Relaxed structures from a DFT study of Zr on Mo's site in free-standing monolayer 2H-MoSe2

They can include metastable forms and reference structures, such as a clean host or a free molecule. Learned potentials proposed many of the starting structures, and made any amorphous part.

A slab (Mo35Se72Zr, charge +2, net moment 2 μB), relaxed in r2SCAN+rVV10:
108
Lattice="19.822 0 0 -9.911 17.1663 0 0 0 19" pbc="T T F"
Se 6.619 1.909 7.839
Se 9.911 1.908 7.835
Se 13.21 1.912 7.84
Se 0 2.038 7.815
Se -1.664 4.831 7.823
Se 1.67 4.828 7.823
Se 4.963 4.771 7.837
Se 8.264 4.771 7.84
Se 11.564 4.768 7.84
Se 14.86 4.77 7.84
Se -3.305 7.641 7.837
Se 0.001 7.648 7.839
Se 3.311 7.643 7.837
Se 6.614 7.625 7.836
Se 9.911 7.624 7.84
Se 13.214 7.629 7.835
Se -4.946 10.477 7.837
Se -1.646 10.493 7.835
Se 1.652 10.49 7.835
Se 4.948 10.477 7.838
Se 8.261 10.483 7.838
Se 11.567 10.48 7.839
Se -6.56 13.309 7.823
Se -3.283 13.339 7.84
Se 0.001 13.345 7.835
Se 3.288 13.342 7.839
Se 6.566 13.306 7.823
Se -8.143 16.145 7.814
Se 8.146 16.148 7.815
Se -4.895 16.193 7.823
Se -1.635 16.211 7.837
Se 1.641 16.208 7.837
Se 4.895 16.192 7.823
Se 3.303 1.907 7.859
Se 16.528 1.902 7.858
Se 9.911 13.352 7.859
Mo 9.916 0.003 9.5
Mo 13.195 0.001 9.5
Mo 4.968 2.865 9.5
Mo 8.267 2.863 9.5
Mo 11.557 2.858 9.5
Mo 14.867 2.861 9.5
Mo -1.668 2.969 9.5
Mo 1.67 2.963 9.5
Mo -3.314 5.739 9.5
Mo 0.005 5.742 9.5
Mo 3.317 5.741 9.5
Mo 6.608 5.723 9.5
Mo 9.915 5.72 9.5
Mo 13.214 5.729 9.5
Mo -1.653 8.596 9.5
Mo 1.655 8.592 9.5
Mo 4.964 8.578 9.5
Mo 8.259 8.581 9.5
Mo 11.566 8.575 9.5
Mo 14.866 8.578 9.5
Mo -6.593 11.428 9.5
Mo -3.295 11.433 9.5
Mo 0.005 11.442 9.5
Mo 3.298 11.438 9.5
Mo 6.598 11.423 9.5
Mo 9.914 11.431 9.5
Mo -8.178 14.236 9.5
Mo 8.18 14.238 9.5
Mo -4.933 14.292 9.5
Mo -1.638 14.304 9.5
Mo 1.641 14.3 9.5
Mo 4.941 14.291 9.5
Mo -6.507 17.131 9.5
Mo 6.506 17.127 9.5
Zr -9.906 17.164 9.5
Mo -3.282 17.162 9.5
Se 3.303 1.907 11.14
Se 16.528 1.902 11.142
Se 9.911 13.352 11.141
Se 6.619 1.909 11.16
Se 9.911 1.908 11.164
Se 13.21 1.912 11.16
Se 0 2.039 11.185
Se -1.664 4.832 11.177
Se 1.67 4.828 11.176
Se 4.963 4.771 11.162
Se 8.264 4.771 11.159
Se 11.564 4.768 11.159
Se 14.86 4.77 11.16
Se -3.305 7.641 11.162
Se 0.001 7.648 11.16
Se 3.311 7.643 11.162
Se 6.614 7.625 11.163
Se 9.911 7.624 11.159
Se 13.214 7.629 11.164
Se -4.946 10.477 11.162
Se -1.646 10.493 11.164
Se 1.652 10.49 11.164
Se 4.947 10.477 11.162
Se 8.261 10.482 11.162
Se 11.567 10.479 11.16
Se -6.56 13.309 11.176
Se -3.283 13.339 11.159
Se 0.001 13.345 11.165
Se 3.288 13.342 11.16
Se 6.565 13.306 11.177
Se -8.142 16.145 11.186
Se 8.146 16.148 11.185
Se -4.895 16.193 11.176
Se -1.635 16.211 11.162
Se 1.641 16.208 11.162
Se 4.895 16.192 11.177

A slab (Mo35Se72Zr, charge +2), relaxed in r2SCAN+rVV10:
108
Lattice="19.822 0 0 -9.911 17.1663 0 0 0 19" pbc="T T F"
Se 6.618 1.915 7.84
Se 9.913 1.91 7.833
Se 13.208 1.915 7.84
Se 0.003 2.045 7.849
Se -1.669 4.845 7.824
Se 1.673 4.846 7.824
Se 4.966 4.771 7.841
Se 8.263 4.771 7.842
Se 11.563 4.772 7.842
Se 14.861 4.77 7.841
Se -3.308 7.648 7.837
Se 3.312 7.647 7.838
Se 6.615 7.63 7.839
Se 9.913 7.624 7.835
Se 13.211 7.63 7.839
Se 0.002 7.654 7.839
Se -4.94 10.477 7.831
Se -1.648 10.495 7.837
Se 1.652 10.495 7.837
Se 4.945 10.477 7.832
Se 8.256 10.478 7.841
Se 11.57 10.479 7.841
Se -6.578 13.312 7.849
Se -3.281 13.338 7.836
Se 0.002 13.345 7.834
Se 3.285 13.338 7.836
Se 6.582 13.312 7.849
Se 9.914 13.332 7.841
Se -8.132 16.154 7.813
Se -4.883 16.188 7.828
Se -1.635 16.211 7.84
Se 1.639 16.211 7.84
Se 4.888 16.188 7.829
Se 8.137 16.154 7.814
Se 3.295 1.902 7.858
Se 16.531 1.903 7.857
Mo 6.631 0.007 9.501
Mo 9.913 0.009 9.501
Mo 13.195 0.007 9.5
Mo 4.955 2.857 9.5
Mo 8.271 2.861 9.501
Mo 11.556 2.861 9.5
Mo 14.87 2.857 9.5
Mo -1.669 2.983 9.5
Mo 1.673 2.985 9.5
Mo -3.319 5.746 9.5
Mo 0.002 5.749 9.5
Mo 3.323 5.745 9.5
Mo 6.608 5.727 9.501
Mo 9.913 5.724 9.501
Mo 13.218 5.727 9.5
Mo -4.957 8.583 9.5
Mo -1.652 8.596 9.501
Mo 1.656 8.597 9.501
Mo 4.96 8.583 9.501
Mo 8.268 8.575 9.5
Mo 11.558 8.575 9.5
Mo -6.581 11.41 9.5
Mo -3.298 11.437 9.501
Mo 0.002 11.444 9.501
Mo 3.302 11.437 9.501
Mo 6.585 11.411 9.5
Mo 9.912 11.429 9.5
Mo -4.921 14.289 9.5
Mo -1.636 14.298 9.501
Mo 1.641 14.298 9.5
Mo 4.925 14.288 9.5
Mo 8.244 14.261 9.5
Mo 11.582 14.26 9.5
Mo -6.499 17.126 9.5
Mo 6.506 17.127 9.5
Zr 9.916 17.109 9.5
Se 3.295 1.902 11.142
Se 16.531 1.903 11.143
Se 6.618 1.915 11.161
Se 9.913 1.91 11.168
Se 13.208 1.915 11.161
Se 0.002 2.044 11.151
Se -1.669 4.845 11.176
Se 1.673 4.846 11.177
Se 4.965 4.771 11.16
Se 8.263 4.771 11.159
Se 11.563 4.772 11.159
Se 14.861 4.77 11.16
Se -3.308 7.648 11.163
Se 3.312 7.647 11.163
Se 6.615 7.631 11.162
Se 9.913 7.624 11.166
Se 13.211 7.63 11.162
Se 0.002 7.654 11.162
Se -4.941 10.477 11.17
Se -1.648 10.495 11.164
Se 1.652 10.495 11.164
Se 4.945 10.477 11.169
Se 8.256 10.479 11.16
Se 11.57 10.479 11.159
Se -6.578 13.312 11.152
Se -3.281 13.338 11.165
Se 0.002 13.345 11.167
Se 3.285 13.338 11.165
Se 6.582 13.312 11.152
Se 9.914 13.332 11.159
Se -8.132 16.154 11.187
Se -4.883 16.188 11.173
Se -1.635 16.211 11.161
Se 1.639 16.211 11.161
Se 4.888 16.189 11.171
Se 8.138 16.154 11.186

A slab (Mo35Se72Zr, net moment 2 μB), relaxed in r2SCAN+rVV10:
108
Lattice="19.822 0 0 -9.911 17.1663 0 0 0 19" pbc="T T F"
Se 3.315 1.913 7.843
Se 6.616 1.909 7.845
Se 9.911 1.909 7.843
Se 13.211 1.91 7.844
Se -0.005 2.032 7.804
Se -1.662 4.829 7.83
Se 1.668 4.803 7.846
Se 4.962 4.775 7.845
Se 8.263 4.77 7.842
Se 11.562 4.769 7.845
Se 14.863 4.773 7.842
Se -3.305 7.643 7.842
Se 0.004 7.648 7.841
Se 3.307 7.642 7.838
Se 6.61 7.628 7.843
Se 9.912 7.628 7.845
Se 13.215 7.629 7.842
Se -4.944 10.482 7.842
Se -1.646 10.493 7.84
Se 1.649 10.492 7.841
Se 4.946 10.479 7.841
Se 8.26 10.485 7.844
Se 11.565 10.484 7.843
Se -6.559 13.312 7.829
Se -3.285 13.345 7.841
Se 0 13.348 7.841
Se 3.286 13.341 7.843
Se 6.561 13.309 7.826
Se -8.153 16.145 7.803
Se -4.916 16.209 7.846
Se -1.639 16.209 7.838
Se 1.637 16.209 7.841
Se 4.897 16.193 7.827
Se 8.153 16.15 7.824
Se 16.527 1.905 7.865
Se 9.913 13.36 7.866
Zr 0.033 0.017 9.499
Mo 3.355 0.008 9.5
Mo 9.91 0 9.501
Mo 1.684 2.9 9.5
Mo 4.962 2.865 9.501
Mo 8.264 2.865 9.501
Mo 11.561 2.86 9.501
Mo 14.863 2.867 9.501
Mo -1.655 2.959 9.5
Mo -3.313 5.742 9.501
Mo 3.316 5.75 9.501
Mo 6.614 5.724 9.501
Mo 9.912 5.722 9.502
Mo 13.214 5.725 9.502
Mo -0.002 5.75 9.501
Mo -4.956 8.583 9.502
Mo -1.649 8.594 9.502
Mo 1.656 8.592 9.502
Mo 4.955 8.581 9.501
Mo 8.258 8.581 9.501
Mo 11.566 8.581 9.502
Mo -6.594 11.426 9.501
Mo -3.292 11.44 9.502
Mo 0.002 11.445 9.502
Mo 3.297 11.437 9.501
Mo 6.593 11.426 9.501
Mo 9.915 11.437 9.501
Mo 8.174 14.24 9.5
Mo -8.173 14.252 9.501
Mo -4.932 14.289 9.501
Mo -1.641 14.304 9.502
Mo 1.643 14.302 9.501
Mo 4.934 14.292 9.501
Mo 6.509 17.126 9.5
Mo -3.273 17.162 9.501
Mo 3.281 17.162 9.501
Se 16.527 1.904 11.136
Se 9.913 13.361 11.135
Se 3.314 1.913 11.158
Se 6.616 1.909 11.157
Se 9.911 1.909 11.16
Se 13.212 1.91 11.158
Se -0.005 2.031 11.196
Se -1.661 4.828 11.172
Se 1.668 4.803 11.156
Se 4.962 4.774 11.157
Se 8.263 4.77 11.161
Se 11.562 4.769 11.158
Se 14.863 4.773 11.16
Se -3.305 7.643 11.161
Se 0.004 7.648 11.162
Se 3.307 7.642 11.165
Se 6.61 7.628 11.16
Se 9.912 7.628 11.158
Se 13.215 7.629 11.161
Se -4.944 10.482 11.161
Se -1.646 10.493 11.163
Se 1.649 10.492 11.163
Se 4.946 10.479 11.162
Se 8.26 10.486 11.158
Se 11.565 10.485 11.16
Se -6.559 13.312 11.173
Se -3.285 13.345 11.162
Se 0 13.348 11.163
Se 3.287 13.341 11.16
Se 6.562 13.31 11.176
Se -8.154 16.145 11.197
Se -4.917 16.209 11.156
Se -1.639 16.209 11.165
Se 1.638 16.21 11.162
Se 4.897 16.193 11.175
Se 8.154 16.151 11.176

A slab (Mo35Se72Zr), relaxed in r2SCAN+rVV10:
108
Lattice="19.822 0 0 -9.911 17.1663 0 0 0 19" pbc="T T F"
Se 3.322 1.911 7.843
Se 6.619 1.909 7.843
Se 9.913 1.908 7.841
Se 13.218 1.909 7.841
Se 0.002 2.026 7.834
Se -1.66 4.838 7.824
Se 1.672 4.809 7.844
Se 4.963 4.776 7.843
Se 8.264 4.77 7.84
Se 11.565 4.767 7.845
Se 14.867 4.765 7.841
Se -3.306 7.644 7.842
Se 0.004 7.65 7.839
Se 3.308 7.645 7.834
Se 6.61 7.628 7.844
Se 9.912 7.624 7.84
Se 13.215 7.627 7.841
Se -4.946 10.484 7.837
Se -1.649 10.495 7.838
Se 1.649 10.492 7.841
Se 4.944 10.479 7.834
Se 8.256 10.48 7.843
Se 11.567 10.479 7.843
Se -6.589 13.326 7.848
Se -3.292 13.345 7.839
Se -0.002 13.347 7.838
Se 3.288 13.338 7.839
Se 6.583 13.314 7.844
Se 9.917 13.334 7.842
Se -8.155 16.153 7.755
Se -4.924 16.209 7.848
Se -1.642 16.208 7.837
Se 1.638 16.208 7.842
Se 4.891 16.184 7.824
Se 8.158 16.152 7.834
Se 16.546 1.891 7.871
Mo 3.347 0.014 9.5
Mo 9.909 0 9.5
Mo 13.198 -0.001 9.5
Mo 1.688 2.904 9.5
Mo 4.967 2.866 9.5
Mo 8.268 2.866 9.5
Mo 11.566 2.856 9.5
Mo 14.873 2.857 9.5
Mo -1.639 2.977 9.5
Mo -3.312 5.737 9.5
Mo 6.615 5.721 9.5
Mo 9.913 5.721 9.5
Mo 13.22 5.722 9.5
Mo -0.002 5.753 9.5
Mo 3.319 5.756 9.5
Mo -4.957 8.585 9.5
Mo -1.649 8.595 9.5
Mo 1.657 8.59 9.5
Mo 4.952 8.585 9.5
Mo 8.263 8.577 9.5
Mo 11.563 8.573 9.5
Mo -6.592 11.421 9.5
Mo -3.297 11.44 9.5
Mo -0.001 11.445 9.5
Mo 3.3 11.436 9.5
Mo 6.586 11.414 9.5
Mo 9.912 11.432 9.5
Mo -4.935 14.294 9.5
Mo -1.645 14.302 9.5
Mo 1.643 14.296 9.5
Mo 4.928 14.291 9.5
Mo 8.241 14.253 9.5
Mo 11.571 14.261 9.5
Zr -9.812 17.109 9.5
Mo 6.514 17.096 9.5
Mo -3.276 17.164 9.5
Se 16.546 1.891 11.129
Se 3.322 1.911 11.157
Se 6.619 1.909 11.156
Se 9.913 1.908 11.159
Se 13.218 1.909 11.158
Se 0.002 2.026 11.166
Se -1.66 4.838 11.176
Se 1.672 4.809 11.156
Se 4.963 4.776 11.157
Se 8.264 4.77 11.16
Se 11.565 4.767 11.155
Se 14.867 4.765 11.158
Se -3.306 7.644 11.157
Se 3.308 7.645 11.166
Se 6.61 7.628 11.156
Se 9.912 7.624 11.16
Se 13.215 7.627 11.159
Se 0.004 7.65 11.161
Se -4.946 10.484 11.162
Se -1.649 10.495 11.161
Se 1.649 10.492 11.159
Se 4.944 10.479 11.166
Se 8.256 10.48 11.157
Se 11.567 10.479 11.156
Se -6.589 13.326 11.151
Se -3.292 13.345 11.161
Se -0.002 13.347 11.161
Se 3.288 13.338 11.161
Se 6.583 13.314 11.156
Se 9.917 13.334 11.158
Se -8.155 16.153 11.245
Se -4.924 16.209 11.152
Se -1.641 16.208 11.162
Se 1.638 16.208 11.157
Se 4.891 16.185 11.176
Se 8.158 16.152 11.167

A slab (Mo35Se72Zr, charge +1, net moment 3 μB), relaxed in r2SCAN+rVV10:
108
Lattice="19.822 0 0 -9.911 17.1663 0 0 0 19" pbc="T T F"
Se 6.614 1.912 7.844
Se 9.91 1.911 7.838
Se 13.206 1.912 7.838
Se 0.001 2.039 7.817
Se -1.666 4.828 7.827
Se 1.667 4.827 7.83
Se 4.962 4.772 7.846
Se 8.261 4.77 7.844
Se 11.559 4.771 7.841
Se 14.859 4.774 7.84
Se -3.309 7.642 7.84
Se 0.001 7.647 7.844
Se 3.309 7.64 7.843
Se 6.609 7.626 7.841
Se 9.91 7.626 7.842
Se 13.211 7.628 7.838
Se -4.947 10.479 7.839
Se -1.648 10.491 7.838
Se 1.649 10.49 7.839
Se 4.947 10.477 7.84
Se 8.259 10.48 7.841
Se 11.563 10.481 7.841
Se -6.564 13.309 7.826
Se -3.288 13.341 7.841
Se 0 13.347 7.836
Se 3.288 13.341 7.839
Se 6.564 13.308 7.823
Se -8.142 16.146 7.816
Se 8.149 16.148 7.812
Se -4.896 16.196 7.826
Se -1.639 16.211 7.839
Se 1.637 16.211 7.836
Se 4.898 16.196 7.822
Se 3.301 1.905 7.864
Se 16.522 1.907 7.858
Se 9.911 13.353 7.858
Zr 0.003 -0.001 9.5
Mo 6.629 -0.002 9.502
Mo 9.911 0.005 9.498
Mo 13.194 -0.001 9.496
Mo 4.964 2.865 9.505
Mo 8.264 2.861 9.502
Mo 11.557 2.861 9.498
Mo 14.858 2.866 9.497
Mo -1.67 2.961 9.501
Mo 1.67 2.961 9.505
Mo -3.314 5.741 9.5
Mo 0 5.742 9.503
Mo 3.313 5.74 9.505
Mo 6.61 5.726 9.504
Mo 9.911 5.722 9.501
Mo 13.211 5.726 9.499
Mo -1.655 8.593 9.501
Mo 1.655 8.593 9.503
Mo 4.96 8.58 9.503
Mo 8.257 8.578 9.502
Mo 11.564 8.578 9.5
Mo 14.861 8.58 9.5
Mo -6.596 11.426 9.5
Mo -3.297 11.435 9.5
Mo 0 11.444 9.5
Mo 3.297 11.436 9.5
Mo 6.596 11.426 9.499
Mo 9.911 11.435 9.5
Mo -8.182 14.237 9.5
Mo 8.182 14.239 9.498
Mo -4.937 14.294 9.5
Mo -1.641 14.303 9.499
Mo 1.642 14.303 9.498
Mo 4.938 14.295 9.496
Mo -6.509 17.13 9.503
Mo 6.512 17.132 9.496
Se 3.301 1.904 11.145
Se 16.52 1.904 11.138
Se 9.909 13.354 11.14
Se 6.617 1.91 11.162
Se 9.912 1.91 11.161
Se 13.207 1.911 11.156
Se -0.002 2.036 11.188
Se -1.668 4.826 11.176
Se 1.665 4.827 11.179
Se 4.963 4.772 11.164
Se 8.263 4.769 11.16
Se 11.56 4.769 11.158
Se 14.858 4.772 11.158
Se -3.31 7.642 11.161
Se 0 7.648 11.161
Se 3.309 7.642 11.164
Se 6.611 7.628 11.165
Se 9.911 7.626 11.159
Se 13.211 7.627 11.161
Se -4.948 10.479 11.161
Se -1.649 10.492 11.163
Se 1.649 10.493 11.163
Se 4.948 10.48 11.162
Se 8.259 10.482 11.159
Se 11.563 10.481 11.159
Se -6.564 13.309 11.175
Se -3.287 13.341 11.158
Se 0.001 13.348 11.161
Se 3.288 13.343 11.156
Se 6.563 13.31 11.172
Se -8.145 16.145 11.187
Se 8.146 16.147 11.183
Se -4.895 16.194 11.177
Se -1.636 16.21 11.16
Se 1.639 16.211 11.158
Se 4.898 16.196 11.17

A slab (Mo35Se72Zr, charge +1, net moment 1 μB), relaxed in r2SCAN+rVV10:
108
Lattice="19.822 0 0 -9.911 17.1663 0 0 0 19" pbc="T T F"
Se 6.615 1.911 7.842
Se 9.911 1.911 7.836
Se 13.207 1.912 7.836
Se 0.003 2.04 7.817
Se -1.665 4.828 7.826
Se 1.668 4.827 7.829
Se 4.964 4.771 7.844
Se 8.262 4.769 7.842
Se 11.56 4.77 7.839
Se 14.86 4.773 7.839
Se -3.308 7.642 7.838
Se 0.002 7.647 7.842
Se 3.311 7.64 7.84
Se 6.611 7.626 7.838
Se 9.912 7.625 7.84
Se 13.212 7.627 7.836
Se -4.945 10.478 7.837
Se -1.647 10.491 7.836
Se 1.65 10.49 7.836
Se 4.949 10.477 7.837
Se 8.26 10.48 7.838
Se 11.565 10.481 7.839
Se -6.561 13.309 7.825
Se -3.286 13.341 7.84
Se 0.001 13.347 7.835
Se 3.288 13.341 7.837
Se 6.566 13.308 7.822
Se -8.141 16.146 7.818
Se 8.152 16.149 7.813
Se -4.894 16.195 7.826
Se -1.637 16.211 7.838
Se 1.639 16.211 7.835
Se 4.899 16.196 7.821
Se 3.302 1.905 7.864
Se 16.524 1.908 7.856
Se 9.914 13.352 7.854
Zr 0.006 0 9.501
Mo 9.913 0.004 9.497
Mo 13.194 0 9.494
Mo 4.964 2.864 9.504
Mo 8.265 2.861 9.5
Mo 11.559 2.861 9.496
Mo 14.86 2.864 9.496
Mo -1.67 2.962 9.5
Mo 1.671 2.962 9.504
Mo -3.313 5.741 9.499
Mo 0.001 5.743 9.502
Mo 3.315 5.741 9.503
Mo 6.611 5.726 9.501
Mo 9.912 5.721 9.499
Mo 13.212 5.726 9.497
Mo -1.654 8.593 9.499
Mo 1.657 8.593 9.5
Mo 4.961 8.579 9.5
Mo 8.258 8.578 9.498
Mo 11.566 8.577 9.498
Mo 14.863 8.579 9.498
Mo -6.594 11.425 9.498
Mo -3.295 11.435 9.498
Mo 0.002 11.443 9.498
Mo 3.299 11.436 9.497
Mo 6.598 11.424 9.496
Mo 9.912 11.436 9.497
Mo -8.181 14.235 9.499
Mo 8.185 14.237 9.496
Mo -4.934 14.294 9.499
Mo -1.639 14.302 9.498
Mo 1.644 14.303 9.496
Mo 4.938 14.294 9.494
Mo -6.505 17.13 9.503
Mo 6.513 17.133 9.495
Mo -3.28 17.165 9.501
Se 3.302 1.905 11.144
Se 16.521 1.905 11.138
Se 9.911 13.352 11.141
Se 6.618 1.91 11.161
Se 9.914 1.91 11.159
Se 13.208 1.91 11.155
Se 0 2.039 11.187
Se -1.667 4.828 11.174
Se 1.667 4.829 11.177
Se 4.965 4.772 11.161
Se 8.264 4.769 11.158
Se 11.561 4.769 11.156
Se 14.859 4.772 11.156
Se -3.309 7.642 11.159
Se 0.001 7.649 11.159
Se 3.311 7.643 11.162
Se 6.612 7.628 11.161
Se 9.912 7.625 11.157
Se 13.212 7.627 11.159
Se -4.946 10.478 11.159
Se -1.647 10.492 11.161
Se 1.651 10.493 11.161
Se 4.949 10.479 11.158
Se 8.26 10.481 11.156
Se 11.564 10.481 11.156
Se -6.561 13.307 11.173
Se -3.284 13.34 11.157
Se 0.003 13.348 11.159
Se 3.289 13.342 11.155
Se 6.564 13.309 11.169
Se -8.142 16.144 11.185
Se 8.147 16.147 11.181
Se -4.892 16.193 11.177
Se -1.634 16.21 11.159
Se 1.641 16.211 11.156
Se 4.898 16.195 11.168

A slab (Mo35Se72Zr, charge +1, net moment 3 μB), relaxed in HSE06:
108
Lattice="19.6876 0 0 -9.8438 17.05 0 0 0 19" pbc="T T F"
Se 6.572 1.897 7.848
Se 9.844 1.897 7.845
Se 13.116 1.898 7.848
Se 0.001 2.033 7.82
Se 4.93 4.742 7.848
Se 8.206 4.737 7.849
Se 11.482 4.737 7.849
Se 14.759 4.742 7.848
Se -1.654 4.8 7.828
Se 1.656 4.8 7.828
Se -3.286 7.591 7.846
Se 0.001 7.598 7.848
Se 3.288 7.591 7.846
Se 6.566 7.576 7.845
Se 9.844 7.574 7.849
Se 13.123 7.576 7.845
Se -4.912 10.407 7.846
Se -1.636 10.421 7.844
Se 1.638 10.421 7.844
Se 4.913 10.407 7.846
Se 8.202 10.409 7.848
Se 11.487 10.409 7.848
Se -6.514 13.216 7.828
Se 6.515 13.216 7.828
Se -3.263 13.25 7.849
Se 0.001 13.257 7.844
Se 3.264 13.25 7.849
Se -8.082 16.033 7.82
Se 8.083 16.033 7.821
Se -4.859 16.083 7.828
Se -1.625 16.1 7.846
Se 1.626 16.1 7.846
Se 4.86 16.083 7.829
Se 3.281 1.893 7.871
Se 16.408 1.894 7.872
Se 9.845 13.261 7.872
Zr 0.001 -0.001 9.5
Mo 9.844 0.005 9.5
Mo 4.935 2.849 9.5
Mo 8.209 2.841 9.5
Mo 11.48 2.841 9.5
Mo 14.753 2.849 9.5
Mo -1.66 2.955 9.5
Mo 1.661 2.955 9.5
Mo -3.289 5.703 9.5
Mo 0.001 5.705 9.5
Mo 3.29 5.703 9.5
Mo 6.566 5.687 9.5
Mo 9.844 5.683 9.5
Mo 13.123 5.688 9.5
Mo -1.643 8.535 9.5
Mo 1.645 8.535 9.5
Mo 4.927 8.522 9.5
Mo 8.201 8.52 9.5
Mo 11.488 8.52 9.5
Mo 14.762 8.522 9.5
Mo -6.549 11.349 9.5
Mo 6.55 11.349 9.5
Mo -3.273 11.358 9.5
Mo 0.001 11.366 9.5
Mo 3.274 11.358 9.5
Mo 9.844 11.351 9.5
Mo -8.114 14.134 9.5
Mo 8.115 14.134 9.5
Mo -4.902 14.197 9.5
Mo -1.629 14.205 9.5
Mo 1.63 14.205 9.5
Mo 4.903 14.197 9.5
Mo -6.453 17.009 9.5
Mo -3.259 17.047 9.5
Mo 3.261 17.047 9.5
Mo 6.455 17.009 9.5
Se 3.281 1.893 11.128
Se 16.408 1.894 11.129
Se 9.844 13.261 11.129
Se 6.572 1.898 11.152
Se 9.844 1.897 11.155
Se 13.116 1.898 11.152
Se 0.001 2.033 11.179
Se 4.93 4.742 11.152
Se 8.206 4.737 11.151
Se 11.482 4.737 11.151
Se 14.759 4.742 11.152
Se -1.654 4.8 11.172
Se 1.656 4.799 11.171
Se -3.286 7.591 11.154
Se 0.001 7.598 11.151
Se 3.288 7.591 11.154
Se 6.566 7.576 11.155
Se 9.844 7.574 11.151
Se 13.123 7.576 11.155
Se -4.912 10.407 11.154
Se -1.636 10.421 11.155
Se 1.638 10.421 11.155
Se 4.913 10.407 11.154
Se 8.202 10.409 11.152
Se 11.487 10.409 11.152
Se -6.514 13.216 11.172
Se 6.515 13.216 11.172
Se -3.263 13.25 11.152
Se 0.001 13.256 11.156
Se 3.264 13.25 11.152
Se -8.082 16.033 11.18
Se 8.084 16.033 11.18
Se -4.859 16.083 11.172
Se -1.625 16.1 11.154
Se 1.626 16.1 11.154
Se 4.86 16.083 11.172

A slab (Mo35Se72Zr, charge +1, net moment 1 μB), relaxed in HSE06:
108
Lattice="19.6876 0 0 -9.8438 17.05 0 0 0 19" pbc="T T F"
Se 6.572 1.898 7.848
Se 9.844 1.898 7.844
Se 13.116 1.898 7.846
Se 0.001 2.036 7.822
Se 4.93 4.742 7.849
Se 8.206 4.737 7.848
Se 11.482 4.738 7.848
Se 14.758 4.742 7.847
Se -1.655 4.801 7.829
Se 1.656 4.8 7.829
Se -3.287 7.592 7.845
Se 0.001 7.598 7.848
Se 3.288 7.591 7.846
Se 6.566 7.575 7.845
Se 9.844 7.574 7.848
Se 13.122 7.576 7.844
Se -4.912 10.407 7.845
Se -1.636 10.421 7.844
Se 1.638 10.421 7.844
Se 4.913 10.406 7.845
Se 8.202 10.409 7.847
Se 11.487 10.409 7.847
Se -6.514 13.216 7.83
Se 3.264 13.25 7.847
Se 6.515 13.216 7.829
Se -3.263 13.25 7.847
Se 0.001 13.256 7.843
Se -8.082 16.034 7.821
Se 8.085 16.034 7.821
Se -4.858 16.083 7.829
Se -1.625 16.1 7.845
Se 1.626 16.1 7.844
Se 4.859 16.083 7.828
Se 3.28 1.894 7.872
Se 16.408 1.895 7.87
Se 9.845 13.261 7.869
Zr 0.002 0.001 9.5
Mo 9.844 0.004 9.499
Mo 4.934 2.848 9.501
Mo 8.209 2.842 9.5
Mo 11.48 2.842 9.499
Mo 14.754 2.848 9.499
Mo -1.661 2.956 9.5
Mo 1.661 2.956 9.501
Mo -3.29 5.704 9.499
Mo 0.001 5.706 9.5
Mo 3.291 5.704 9.501
Mo 6.566 5.687 9.5
Mo 9.844 5.683 9.499
Mo 13.122 5.688 9.499
Mo -1.643 8.535 9.499
Mo 1.645 8.535 9.5
Mo 4.927 8.522 9.5
Mo 8.202 8.52 9.5
Mo 11.487 8.52 9.499
Mo 14.762 8.522 9.499
Mo -6.548 11.348 9.499
Mo 6.55 11.347 9.499
Mo -3.273 11.358 9.499
Mo 0.001 11.366 9.499
Mo 3.275 11.358 9.499
Mo 9.844 11.354 9.499
Mo -8.116 14.132 9.5
Mo 8.118 14.133 9.499
Mo -4.901 14.196 9.499
Mo -1.629 14.205 9.499
Mo 1.631 14.205 9.499
Mo 4.902 14.196 9.499
Mo -6.453 17.01 9.501
Mo -3.259 17.047 9.5
Mo 3.259 17.048 9.498
Mo 6.455 17.011 9.499
Se 3.28 1.894 11.13
Se 16.408 1.895 11.128
Se 9.844 13.261 11.13
Se 6.573 1.897 11.152
Se 9.845 1.897 11.154
Se 13.116 1.897 11.151
Se 0 2.035 11.179
Se 4.931 4.742 11.152
Se 8.207 4.737 11.151
Se 11.482 4.737 11.15
Se 14.758 4.742 11.151
Se -1.655 4.801 11.171
Se 1.656 4.801 11.172
Se -3.287 7.592 11.153
Se 0.001 7.599 11.151
Se 3.288 7.592 11.154
Se 6.566 7.576 11.155
Se 9.845 7.574 11.151
Se 13.122 7.576 11.154
Se -4.912 10.407 11.153
Se -1.636 10.421 11.155
Se 1.638 10.422 11.155
Se 4.913 10.407 11.153
Se 8.202 10.409 11.152
Se 11.487 10.409 11.151
Se -6.513 13.216 11.17
Se -3.262 13.25 11.151
Se 6.515 13.216 11.169
Se 0.001 13.257 11.154
Se 3.264 13.251 11.151
Se -8.083 16.033 11.179
Se 8.084 16.033 11.178
Se -4.858 16.082 11.171
Se -1.624 16.1 11.153
Se 1.626 16.1 11.152
Se 4.859 16.083 11.169
